Relaxed structures: Al0.6875Ga0.3125As0.875P0.125/GaAs on GaAs(001)

Each layer is strained to the substrate's lattice, and an alloy is one quasirandom cell.

A superlattice of the two layers (Al18As45Ga30P3), relaxed in r2SCAN:
96
Lattice="7.9917 0 0 0 7.9917 0 0 0 33.8077" pbc="T T T"
Al 7.988 0 0.687
Ga 4.04 3.997 0.719
Al 7.946 3.996 0.724
Al 3.999 7.99 0.694
As 1.998 3.998 2.095
P 5.993 3.998 2.101
As 1.997 7.989 2.099
As 5.995 7.989 2.105
Al 2.001 2.002 3.503
Al 5.992 2.043 3.469
Al 5.989 5.948 3.478
Al 2.004 5.99 3.513
As 4.004 2.003 4.902
As 7.985 2.004 4.897
As 4.005 5.988 4.924
As 7.984 5.989 4.902
Al 4.003 0.012 6.328
Al 7.985 0.003 6.314
Ga 0.001 3.994 6.324
Al 3.997 3.983 6.331
As 1.99 0.009 7.738
As 6.002 0.007 7.737
As 1.993 3.988 7.739
As 5.999 3.989 7.738
Ga 1.994 5.987 9.146
Al 6.002 5.994 9.132
Ga 1.951 2.006 9.177
Ga 6.04 2 9.165
As 4.003 2.002 10.544
P 7.984 2.006 10.546
As 4.007 5.989 10.545
As 7.984 5.987 10.554
Al 3.997 0.002 11.943
Al 7.99 0.046 11.899
Al 7.952 3.951 11.931
Ga 4.039 3.993 11.968
As 1.986 0.01 13.33
As 6.005 0.008 13.331
As 1.988 3.986 13.327
P 6.007 3.987 13.323
Al 2 2.002 14.747
Al 5.994 2.043 14.706
Al 6.004 5.948 14.689
Al 1.989 5.991 14.728
As 4.007 2.006 16.134
As 7.982 2.008 16.135
As 4.007 5.985 16.113
As 7.982 5.984 16.131
Ga 7.981 -0.001 17.542
Ga 4.007 7.987 17.537
Ga -0.001 3.997 17.559
Ga 3.996 4.001 17.552
As 2 7.99 18.945
As 2 3.998 18.965
As 5.992 3.998 18.968
As 5.992 7.99 18.964
Ga 1.999 1.994 20.368
Ga 5.992 1.998 20.374
Ga 1.998 5.998 20.371
Ga 5.993 5.994 20.378
As 0.001 1.996 21.784
As 3.994 1.996 21.786
As 0.001 5.995 21.787
As 3.994 5.995 21.788
Ga 0 0 23.199
Ga 3.995 0 23.201
Ga 0.001 3.995 23.197
Ga 3.995 3.996 23.199
As 1.997 0 24.613
As 5.994 0 24.614
As 1.997 3.996 24.613
As 5.994 3.995 24.614
Ga 1.997 1.997 26.027
Ga 5.993 1.997 26.029
Ga 1.997 5.994 26.027
Ga 5.993 5.995 26.029
As 0.001 1.996 27.443
As 3.994 1.996 27.443
As 0.001 5.996 27.443
As 3.993 5.995 27.442
Ga 0.003 0 28.863
Ga 3.992 -0.001 28.861
Ga 0 3.995 28.854
Ga 3.995 3.996 28.854
As 1.999 0 30.287
As 5.992 0 30.268
As 1.997 3.996 30.266
As 5.993 3.996 30.263
Ga 1.998 2.01 31.693
Ga 5.992 2 31.676
Ga 1.996 5.982 31.693
Ga 5.995 5.992 31.678
As 4.004 2.003 33.102
As 7.982 2.008 33.104
As 4.004 5.988 33.099
As 7.983 5.984 33.103
